Relaxed crystal structures

BiCd2VO6 (Cmc21), relaxed in r2SCAN+rVV10:
{"group": "Cmc2_1", "cell": {"a": 8.622, "b": 11.452, "c": 5.604}, "sites": [["Bi", "4a", 0, 0.0963, 0], ["Cd", "8b", 0.2029, 0.3876, 0.0139], ["V", "4a", 0, 0.3306, 0.5236], ["O", "4a", 0, 0.2977, 0.2221], ["O", "4a", 0, 0.4772, 0.5473], ["O", "8b", 0.1559, 0.005, 0.2576], ["O", "8b", 0.1604, 0.2737, 0.6649]]}

Ca2BiNbO6 (R3), relaxed in r2SCAN+rVV10:
{"group": "R3", "cell": {"a": 5.724, "c": 14.622}, "sites": [["Bi", "3a", 0, 0, 0], ["Ca", "3a", 0, 0, 0.5007], ["Ca", "3a", 0, 0, 0.2233], ["Nb", "3a", 0, 0, 0.7182], ["O", "9b", 0.3417, 0.2781, 0.1149], ["O", "9b", 0.0767, 0.3827, 0.2926]]}

KBiTi2O6 (R3), relaxed in r2SCAN+rVV10:
{"group": "R3", "cell": {"a": 5.53, "c": 13.8}, "sites": [["Bi", "3a", 0, 0, 0], ["K", "3a", 0, 0, 0.4706], ["Ti", "3a", 0, 0, 0.228], ["Ti", "3a", 0, 0, 0.7185], ["O", "9b", 0.3213, 0.1804, 0.118], ["O", "9b", 0.1258, 0.3315, 0.2934]]}

RbBiTi2O6 (R3m), relaxed in r2SCAN+rVV10:
{"group": "R3m", "cell": {"a": 5.588, "c": 14.046}, "sites": [["Rb", "3a", 0, 0, 0], ["Bi", "3a", 0, 0, 0.4646], ["Ti", "3a", 0, 0, 0.2393], ["Ti", "3a", 0, 0, 0.7531], ["O", "9b", 0.1609, 0.8391, 0.3538], ["O", "9b", 0.1681, 0.8319, 0.8428]]}

KBiTi2O6 (I4mm), relaxed in r2SCAN+rVV10:
{"group": "I4mm", "cell": {"a": 5.469, "c": 8.395}, "sites": [["Bi", "2a", 0, 0, 0], ["K", "2a", 0, 0, 0.4403], ["Ti", "4b", 0, 0.5, 0.2009], ["O", "4b", 0, 0.5, 0.4084], ["O", "8c", 0.2392, 0.2392, 0.1562]]}

RbBiTi2O6 (Imm2), relaxed in r2SCAN+rVV10:
{"group": "Imm2", "cell": {"a": 5.644, "b": 7.738, "c": 5.861}, "sites": [["Rb", "2a", 0, 0, 0], ["Bi", "2b", 0, 0.5, 0.0895], ["Ti", "4d", 0, 0.2399, 0.514], ["O", "2a", 0, 0, 0.4542], ["O", "2b", 0, 0.5, 0.4598], ["O", "8e", 0.247, 0.2708, 0.2089]]}

CsBiHf2O6 (R3m), relaxed in r2SCAN+rVV10:
{"group": "R3m", "cell": {"a": 5.919, "c": 14.875}, "sites": [["Cs", "3a", 0, 0, 0], ["Bi", "3a", 0, 0, 0.4524], ["Hf", "3a", 0, 0, 0.2414], ["Hf", "3a", 0, 0, 0.7597], ["O", "9b", 0.1544, 0.8456, 0.3529], ["O", "9b", 0.1666, 0.8334, 0.8395]]}

KBiTi2O6 (P4mm), relaxed in r2SCAN+rVV10:
{"group": "P4mm", "cell": {"a": 5.497, "c": 4.096}, "sites": [["Bi", "1a", 0, 0, 0], ["K", "1b", 0.5, 0.5, 0.8673], ["Ti", "2c", 0.5, 0, 0.4006], ["O", "2c", 0.5, 0, 0.8285], ["O", "4d", 0.2398, 0.2398, 0.3203]]}

RbBiTi2O6 (I4mm), relaxed in r2SCAN+rVV10:
{"group": "I4mm", "cell": {"a": 5.477, "c": 8.843}, "sites": [["Bi", "2a", 0, 0, 0], ["Rb", "2a", 0, 0, 0.4286], ["Ti", "4b", 0, 0.5, 0.1948], ["O", "4b", 0, 0.5, 0.3895], ["O", "8c", 0.2385, 0.2385, 0.146]]}

KBiTi2O6 (Amm2), relaxed in r2SCAN+rVV10:
{"group": "Amm2", "cell": {"a": 7.771, "b": 5.524, "c": 5.665}, "sites": [["K", "2a", 0, 0, 0], ["Bi", "2b", 0.5, 0, 0.0754], ["Ti", "4c", 0.2419, 0, 0.5149], ["O", "2a", 0, 0, 0.49], ["O", "2b", 0.5, 0, 0.4581], ["O", "8f", 0.2669, 0.2442, 0.222]]}
